Relaxed structures: amorphous Si59N34B7 at 2.603 g/cm³

A learned potential made each cell by melting and quenching, and DFT then relaxed it at 0 K.

A cell of the glass, at a fixed density (B7N33Si58), relaxed in r2SCAN+rVV10:
98
Lattice="11.1395 0 0 0 11.1395 0 0 0 11.1395" pbc="T T T"
B 8.814 0.211 0.044
Si 7.855 5.093 0.05
Si 0.814 5.76 0.045
N 1.051 7.459 0.161
Si 9.972 4.527 0.52
N 8.249 10.09 0.503
B 0.46 10.526 0.687
Si 2.975 10.141 0.864
N 8.775 1.374 1.016
Si 4.757 5.033 0.959
N 0.268 0.942 1.095
Si 7.133 1.965 1.262
N 10.827 9.511 1.298
Si 3.817 1.093 1.531
Si 1.707 1.982 1.641
Si 1.483 4.276 1.743
Si 0.793 8.197 1.715
Si 9.232 9.643 1.936
Si 6.999 7.629 1.968
N 2.327 9.024 2.04
Si 6.743 5.158 2.202
Si 9.935 1.227 2.26
N 6.882 3.219 2.409
Si 5.918 0.265 2.514
N 8.482 8.349 2.73
Si 10.54 4.083 2.751
Si 3.337 4.994 2.836
N 0.211 7.216 2.871
Si 5.528 9.105 3.056
N 9.544 10.942 3.075
N 10.239 2.456 3.413
Si 3.285 8.822 3.462
Si 2.541 1.486 3.672
Si 6.193 2.714 3.905
Si 10.872 6.053 3.946
N 6.239 0.993 4.072
Si 3.941 3.204 4.251
Si 3.275 6.704 4.441
Si 8.533 8.29 4.478
B 9.878 10.774 4.47
B 10.717 2.034 4.727
Si 6.96 5.242 4.73
Si 2.958 10.665 4.819
N 7.09 3.531 5.114
N 10.697 0.64 5.169
N 9.373 9.664 5.212
Si 6.377 8.774 5.253
Si 8.996 6.221 5.351
Si 1.355 6.044 5.605
Si 5.975 0.394 5.683
N 4.355 10.954 5.852
Si 4.895 5.878 5.955
N 1.565 4.364 6.146
N 6.92 10.186 6.165
N 1.939 10.317 6.232
Si 0.371 3.073 6.316
Si 3.319 4.087 6.344
B 7.264 2.902 6.368
Si 0.59 0.206 6.561
N 6.557 1.669 6.707
Si 8.54 9.963 6.748
N 1.34 1.73 6.896
Si 5.347 7.832 7.119
Si 3.423 10.338 7.196
Si 9.524 6.921 7.528
N 10.298 3.315 7.64
Si 0.709 6.848 7.744
N 9.379 8.683 7.698
N 3.984 8.782 7.717
N 8.475 0.084 7.945
Si 8.536 3.508 7.859
N 10.864 10.702 7.925
B 10.678 9.243 8.076
Si 7.053 1.071 8.27
Si 2.245 1.693 8.383
N 3.399 0.384 8.463
Si 5.532 4.637 8.517
N 0.622 8.42 8.583
B 9.697 0.087 8.676
Si 3.368 3.695 8.734
Si 8.168 5.654 8.895
N 7.784 2.419 9.073
Si 0.118 3.435 9.105
Si 1.581 5.168 9.109
Si 6.683 7.43 9.162
Si 3.715 8.295 9.405
Si 4.888 0.599 9.465
N 0.968 1.882 9.507
N 9.746 0.396 10.096
Si 4.812 6.313 10.057
Si 1.521 8.598 10.063
Si 6.86 3.171 10.327
Si 10.885 1.589 10.626
N 10.378 3.219 10.589
Si 4.558 2.736 10.709
Si 4.926 9.756 10.743
N 1.547 10.173 10.924
Si 7.077 8.863 11.093

A cell of the glass, at a fixed density (B7N35Si60), relaxed in r2SCAN+rVV10:
102
Lattice="11.282 0 0 0 11.282 0 0 0 11.282" pbc="T T T"
Si 8.697 9.132 0.002
Si 7.703 4.832 0.186
B 0.976 2.524 0.302
N 9.311 1.085 0.417
Si 5.102 2.451 0.544
N 2.011 11.037 0.464
Si 4.627 8.732 0.64
Si 6.652 9.848 0.931
N 6.691 1.927 1.095
N 0.523 1.706 1.424
Si 1.955 5.899 1.378
Si 9.709 7.629 1.501
Si 0.756 7.876 1.476
Si 4.16 6.717 1.64
Si 10.096 1.695 1.836
Si 1.618 0.465 1.996
N 4.426 3.258 1.961
Si 6.534 0.567 2.312
Si 5.268 4.716 2.444
Si 7.618 4.681 2.5
Si 9.954 3.841 2.631
N 3.004 1.11 2.744
Si 1.174 4.243 2.909
Si 3.206 2.78 3.115
N 0.893 10.694 3.162
N 9.733 0.741 3.271
Si 1.539 9.034 3.399
Si 4.351 0.212 3.471
Si 8.635 7.337 3.625
N 7.536 6.009 3.697
Si 4.098 6.882 3.934
N 4.719 5.267 4.006
Si 8.16 0.882 4.051
Si 10.912 11.217 4.236
N 7.876 8.619 4.545
Si 3.714 9.491 4.482
N 10.058 6.945 4.584
N 3.913 2.826 4.738
N 4.965 8.23 4.667
N 10.158 9.728 4.784
Si 9.509 3.39 4.871
B 8.702 9.741 4.92
N 8.158 2.344 4.968
Si 11.128 8.28 4.955
Si 0.772 4.907 5.155
B 10.129 5.699 5.274
N 8.04 10.978 5.307
Si 4.631 4.255 5.352
Si 7.354 5.432 5.365
N 0.182 0.941 5.578
Si 4.244 1.303 5.564
Si 6.473 8.309 5.556
N 8.998 4.887 5.66
Si 2.642 6.345 5.693
N 6.294 4.102 5.797
N 5.898 1.217 6.067
Si 0.008 2.591 6.186
Si 6.951 2.569 6.19
N 6.905 6.791 6.335
N 3.547 4.999 6.459
Si 2.885 10.067 6.674
Si 6.933 11.162 6.662
N 6.324 9.519 6.832
Si 0.861 0.169 7.061
Si 2.222 4.239 7.244
Si 0.332 7.719 7.175
Si 2.587 7.9 7.363
Si 2.724 1.419 7.638
N 7.498 2.403 7.832
Si 0.453 5.525 8.095
Si 7.009 6.709 8.08
B 5.772 9.18 8.15
B 7.393 1.023 8.344
N 2.843 3.032 8.296
Si 10.34 3.701 8.31
B 3.901 10.71 8.418
Si 10.189 11.158 8.455
N 5.787 7.831 8.646
N 6.805 5.078 8.684
Si 7.986 3.755 8.783
Si 10.52 8.864 8.783
N 3.032 0.388 9.046
N 5.149 10.282 8.957
Si 8.808 7.521 9.454
Si 2.675 7.419 9.604
N 7.17 0.789 9.782
Si 3.119 3.534 9.96
Si 4.939 7.315 10.117
Si 5.795 5.089 10.198
Si 1.816 5.381 10.336
Si 5.836 11.112 10.395
N 7.995 3.352 10.475
N 4.803 3.633 10.5
Si 0.903 8.644 10.479
Si 11.116 4.05 10.555
Si 2.975 0.749 10.735
Si 10.157 11.023 10.861
N 2.277 2.338 10.956
Si 7.85 1.762 11.077
Si 9.631 5.983 11.052
B 0.824 10.473 11.145
N 4.613 0.915 11.152

A cell of the glass, at a fixed density (B7N33Si58), relaxed in r2SCAN+rVV10:
98
Lattice="11.1395 0 0 0 11.1395 0 0 0 11.1395" pbc="T T T"
Si 7.894 4.584 -0.001
Si 7.451 8.605 0.001
Si 3.135 6.787 0.172
N 2.472 5.158 0.369
Si 1.549 9.436 0.389
Si 5.581 4.629 0.541
Si 3.659 1.511 0.648
Si 5.974 6.91 1.017
N 8.871 5.268 1.284
N 4.285 7.36 1.439
Si 6.818 0.019 1.507
Si 10.254 4.224 1.519
N 7.468 9.541 1.51
Si 10.714 0.385 1.574
Si 1.636 2.164 1.623
Si 8.972 1.811 1.85
Si 1.913 4.546 1.888
Si 4.533 0.012 2.094
N 0.359 5.191 2.216
Si 2.581 9.842 2.401
N 6.975 6.988 2.485
N 7.617 1.118 2.655
N 9.733 3.074 2.715
Si 4.659 4.173 2.803
Si 8.286 5.946 2.807
N 3.088 4.962 3.047
Si 4.127 8.201 3.002
Si 7.151 8.634 2.964
Si 1.166 0.367 3.28
N 5.567 9.104 3.429
N 9.634 6.825 3.53
Si 11.032 5.805 3.731
N 4.642 0.46 3.795
N 7.883 4.674 3.944
Si 4.578 2.164 4.07
N 8.304 8.859 4.249
Si 9.251 3.59 4.264
Si 7.39 1.385 4.379
Si 2.856 5.924 4.44
N 1.239 6.528 4.44
B 9.489 7.993 4.397
N 3.937 7.271 4.452
Si 6.305 4.29 4.56
Si 5.456 10.337 4.634
N 6.166 2.536 4.691
N 10.563 4.524 4.81
N 7.024 10.944 4.999
N 8.766 2.181 5.135
B 8.115 9.968 5.177
N 10.487 8.346 5.413
Si 1.355 0.639 5.688
Si 2.946 2.287 5.669
N 3.236 5.143 5.891
Si 0.765 7.403 5.85
Si 3.815 8.124 5.972
N 4.801 9.555 6.012
N 6.054 4.926 6.184
N 2.111 8.431 6.169
Si 0.362 4.524 6.276
N 8.981 10.153 6.291
B 2.298 4.038 6.382
B 10.171 9.343 6.419
Si 8.554 2.387 6.892
Si 4.573 5.486 6.878
N 0.328 6.175 6.973
Si 1.646 9.833 7.061
Si 4.348 1.382 7.297
N 4.349 7.147 7.338
Si 7.113 4.168 7.43
N 11.112 9.591 7.522
Si 5.008 10.325 7.605
Si 8.511 0.032 7.672
Si 0.507 1.585 7.702
Si 10.317 3.446 7.97
Si 5.394 3.049 8.442
Si 2.632 3.854 8.397
N 4.357 4.581 8.449
Si 10.499 5.889 8.387
Si 8.668 7.383 8.438
Si 10.587 10.898 8.625
B 3.895 7.548 8.664
Si 2.542 1.544 8.764
Si 3.253 9.479 8.764
Si 6.912 10.159 9.102
Si 7.119 5.719 9.212
B 4.974 5.543 9.582
N 0.39 5.964 9.824
N 4.055 6.706 9.823
Si 1.452 4.645 10.165
Si 2.849 11.016 10.381
Si 7.083 0.895 10.523
Si 9.663 8.066 10.513
Si 5.407 2.517 10.645
B 0.417 7.154 10.611
Si 8.831 2.465 10.743
Si 10.623 10.178 10.835
Si 0.025 2.874 10.968
N 1.664 7.729 11.131

A cell of the glass, at a fixed density (B7N35Si60), relaxed in r2SCAN+rVV10:
102
Lattice="11.282 0 0 0 11.282 0 0 0 11.282" pbc="T T T"
Si 4.854 10.489 0.115
N 5.806 9.119 0.354
Si 0.242 3.659 0.843
Si 8.861 5.113 0.769
Si 4.955 6.443 0.987
Si 7.36 9.247 1.031
Si 3.476 1.496 1.056
N 6.697 2.813 1.254
Si 11.249 8.04 1.298
Si 11.103 0.277 1.48
Si 2.289 8.699 1.457
N 4.003 11.16 1.496
Si 4.993 3.183 1.578
Si 0.884 5.784 1.643
Si 1.37 1.944 1.931
Si 7.099 6.238 1.86
N 7.707 7.866 2.025
Si 9.697 3.527 2.261
B 3.418 10.168 2.382
N 7.488 10.115 2.516
Si 7.729 2.304 2.577
Si 3.393 7.038 2.668
Si 0.303 9.719 2.753
B 7.636 8.797 3.141
Si 2.359 5.105 3.397
Si 7.914 0.162 3.497
Si 10.21 5.334 3.625
Si 4.129 3.649 3.735
N 3.439 10.039 3.834
Si 7.171 5.574 4.088
Si 0.862 1.56 4.213
N 8.859 6.177 4.306
Si 10.027 0.534 4.538
Si 3.316 8.347 4.517
Si 7.469 3.387 4.61
N 7.692 8.64 4.577
Si 2.64 0.04 4.779
Si 0.721 5.259 5.054
Si 8.825 7.547 5.312
Si 3.866 1.92 5.394
Si 7.389 10.147 5.436
N 10.38 8.276 5.471
N 4.608 7.848 5.598
N 1.876 8.364 5.574
Si 5.436 6.264 5.662
Si 0.508 7.385 6.005
Si 10.302 9.956 5.96
Si 5.912 2.646 6.075
Si 0.76 3.147 6.059
Si 8.666 1.973 6.206
Si 1.966 9.865 6.443
N 5.965 10.228 6.419
N 8.688 10.134 6.618
N 7.052 1.537 6.838
N 8.354 7.071 6.909
Si 4.918 8.929 6.91
Si 4.604 4.454 7.047
N 0.361 10.175 7.095
Si 2.785 3.043 7.191
N 3.401 9.659 7.438
Si 6.769 6.698 7.534
Si 6.307 0.184 7.598
Si 10.545 2.248 7.671
N 0.017 7.096 7.687
B 8.439 9.915 8.03
Si 9.574 7.325 8.092
N 5.745 8.014 8.162
Si 0.256 0.088 8.359
N 4.821 0.635 8.381
N 1.937 0.417 8.67
B 0.944 6.592 8.66
N 9.224 8.894 8.703
Si 3.453 10.838 8.682
N 7.468 10.782 8.694
N 6.907 5.455 8.769
Si 2.991 6.865 8.942
Si 5.52 4.448 9.199
Si 2.232 2.018 9.337
N 9.235 6.198 9.339
B 4.974 7.592 9.331
B 8.12 5.3 9.528
N 6.138 2.854 9.698
Si 5.09 1.52 9.846
N 10.591 10.898 9.783
Si 0.073 2.838 9.918
N 0.614 5.917 9.899
Si 9.751 9.415 10.236
N 3.694 10.099 10.183
Si 7.53 11.256 10.338
N 3.505 1.737 10.534
N 8.205 4.323 10.625
Si 10.353 6.343 10.638
Si 3.167 8.456 10.569
N 8.44 1.427 10.661
Si 10.155 1.029 10.765
N 5.945 0.42 10.868
Si 7.411 2.83 10.884
Si 2.103 5.827 10.876
B 5.134 7.9 10.989
N 10.482 8.068 11.033
N 8.384 9.967 11.142
Si 4.12 4.613 11.171

A cell of the glass, at a fixed density (B7N33Si58), relaxed in r2SCAN+rVV10:
98
Lattice="11.1395 0 0 0 11.1395 0 0 0 11.1395" pbc="T T T"
Si 0.723 3.584 0.008
Si 10.896 6.61 0.359
Si 0.74 8.859 0.518
Si 8.358 5.317 0.699
B 8.999 7.206 0.728
Si 1.305 1.527 1.004
N 0.227 4.95 0.963
Si 3.889 4.085 1.227
Si 9.204 0.939 1.256
Si 6.07 5.191 1.257
N 7.463 0.667 1.419
Si 6.495 8.178 1.505
Si 3.821 6.74 1.644
Si 11.061 10.758 1.635
Si 3.822 9.539 1.73
N 5.535 6.766 1.917
N 5.572 9.673 1.95
N 8.188 7.816 1.965
N 3.007 5.307 2.149
N 9.083 4.714 2.268
Si 6.162 0.106 2.399
B 3.535 1.057 2.418
N 4.939 1.367 2.416
N 2.4 2.014 2.356
N 6.49 3.911 2.421
Si 10.756 4.578 2.529
N 3.237 8.127 2.509
N 3.143 10.818 2.66
Si 5.085 3.068 2.892
Si 7.833 4.342 3.339
N 11.051 3.003 3.39
N 0.45 5.761 3.51
Si 2.162 5.363 3.622
Si 8.192 7.413 3.657
Si 1.525 2.422 3.804
B 2.852 8.01 3.892
N 7.542 5.857 4.132
N 6.573 0.002 4.162
N 8.236 2.92 4.274
N 7.067 8.569 4.288
Si 2.741 10.817 4.337
N 2.254 3.828 4.529
N 2.901 6.682 4.482
N 9.634 7.694 4.588
B 7.46 9.946 4.644
N 1.519 0.881 4.733
Si 9.922 2.803 4.73
N 2.326 9.153 4.712
Si 10.821 6.468 4.913
B 5.375 10.77 5.026
Si 7.084 1.942 5.143
N 4.125 0.379 5.185
Si 5.291 3.599 5.247
B 6.079 8.355 5.31
N 10.07 1.261 5.467
B 1.116 8.777 5.458
Si 6.608 5.681 5.58
N 8.518 10.15 5.556
N 0.072 9.744 5.737
N 0.835 7.363 5.85
N 5.587 9.621 5.846
Si 0.315 0.334 5.852
N 5.637 7.115 5.92
Si 9.689 8.875 5.897
Si 3.085 4.169 6.047
Si 2.35 6.494 6.117
Si 8.666 0.61 6.227
Si 10.081 4.649 6.187
Si 3.995 0.621 6.965
Si 8.187 5.499 7.293
N 3.045 7.23 7.47
Si 4.787 7.389 7.457
Si 4.868 9.682 7.465
N 0.584 0.601 7.554
N 8.892 0.554 7.921
Si 9.363 7.56 8.009
Si 5.681 2.086 8.121
Si 2.321 3.461 8.107
Si 0.219 4.466 8.105
Si 2.099 1.185 8.162
Si 10.437 0.727 8.749
Si 6.789 4.296 8.776
Si 7.441 0.689 8.896
Si 2.294 7.619 9.021
Si 0.127 6.63 9.099
Si 5.609 6.318 9.363
Si 5.921 10.239 9.385
Si 10.324 2.942 9.55
Si 4.949 1.145 10.167
Si 8.82 8.379 10.165
Si 2.813 4.132 10.285
Si 2.649 0.62 10.372
Si 8.237 3.5 10.442
Si 6.553 8.278 10.356
Si 3.534 6.339 10.477
Si 10.197 10.294 10.542
Si 2.769 9.46 10.657
Si 7.086 1.585 11.066

A cell of the glass, at a fixed density (B7N35Si60), relaxed in r2SCAN+rVV10:
102
Lattice="11.282 0 0 0 11.282 0 0 0 11.282" pbc="T T T"
Si 5.998 8.996 0.471
N 5.342 7.41 0.55
Si 8.961 8.744 0.61
Si 8.739 0.382 0.651
N 9.514 1.968 0.71
Si 3.728 4.775 1.159
Si 4.194 10.382 1.181
Si 3.389 1.324 1.313
N 7.429 9.013 1.406
Si 1 1.077 1.51
Si 0.373 7.58 1.551
Si 0.392 4.234 1.744
Si 5.9 3.906 1.845
N 10.131 8.316 1.773
B 10.152 2.659 1.884
Si 4.556 6.812 1.983
Si 7.629 5.515 2.236
N 0.014 5.961 2.202
N 8.499 11.277 2.295
N 1.542 8.701 2.445
Si 3.342 8.665 2.691
Si 1.545 10.462 2.724
Si 7.648 9.88 2.831
Si 4.278 2.606 3.147
Si 2.345 4.018 3.116
Si 9.757 5.98 3.085
N 9.58 2.465 3.216
B 9.718 7.953 3.265
Si 8.638 1.086 3.565
Si 6.178 6.707 3.649
N 6.211 10.44 3.658
N 8.655 8.929 3.826
B 5.961 0.601 3.935
N 7.02 1.591 3.957
N 4.624 1.18 4.171
N 2.101 10.924 4.343
N 10.236 4.904 4.359
Si 5.392 9.011 4.42
B 11.08 7.998 4.474
Si 9.411 3.444 4.646
Si 5.387 4.719 4.622
N 2.004 4.706 4.684
N 9.319 0.254 4.915
N 11.077 9.381 4.917
Si 9.427 9.822 5.04
Si 7.055 3.004 5.079
Si 0.422 5.351 5.137
Si 3.422 0.498 5.17
N 0.575 7.054 5.239
Si 1.064 10.235 5.583
Si 3.334 4.92 5.891
N 10.225 2.656 5.989
N 4.206 10.562 6.175
Si 10.043 0.954 6.307
N 2.835 1.699 6.26
Si 7.003 9.022 6.376
N 2.106 9.12 6.426
N 0.357 0.236 6.476
B 3.545 9.315 6.534
N 8.763 9.325 6.533
N 3.02 6.486 6.648
Si 1.537 7.479 6.64
N 0.14 4.805 6.727
B 11.142 3.374 6.823
Si 6.288 2.07 7.128
Si 5.735 10.955 7.077
Si 3.866 2.871 7.226
Si 1.505 1.211 7.287
Si 4.254 7.59 7.392
Si 6.626 7.116 7.589
N 9.091 0.523 7.709
N 0.629 2.634 7.779
Si 7.976 5.052 7.811
N 0.5 7.288 8.074
Si 9.086 10.052 8.094
Si 11.144 5.681 8.159
Si 8.222 1.699 8.677
N 9.531 5.399 8.684
Si 1.489 3.378 9.048
B 3.223 2.617 9.147
Si 2.394 0.755 9.314
Si 7.627 8.475 9.313
N 0.939 4.932 9.369
Si 5.588 10.716 9.44
Si 3.267 8.048 9.486
Si 6.393 5.04 9.737
Si 0.927 8.074 9.657
Si 10.722 10.126 9.877
N 6.353 9.295 10.107
Si 3.494 10.242 10.227
Si 9.878 2.501 10.33
Si 9.593 4.819 10.366
Si 0.457 0.906 10.476
Si 6.988 0.938 10.492
Si 4.547 6.4 10.645
N 8.479 7.645 10.632
Si 3.957 2.841 10.917
Si 6.227 3.051 10.991
Si 0.451 5.389 11.001
Si 7.868 6.07 11.218
N 0.728 7.125 11.161
N 9.491 10.235 11.168
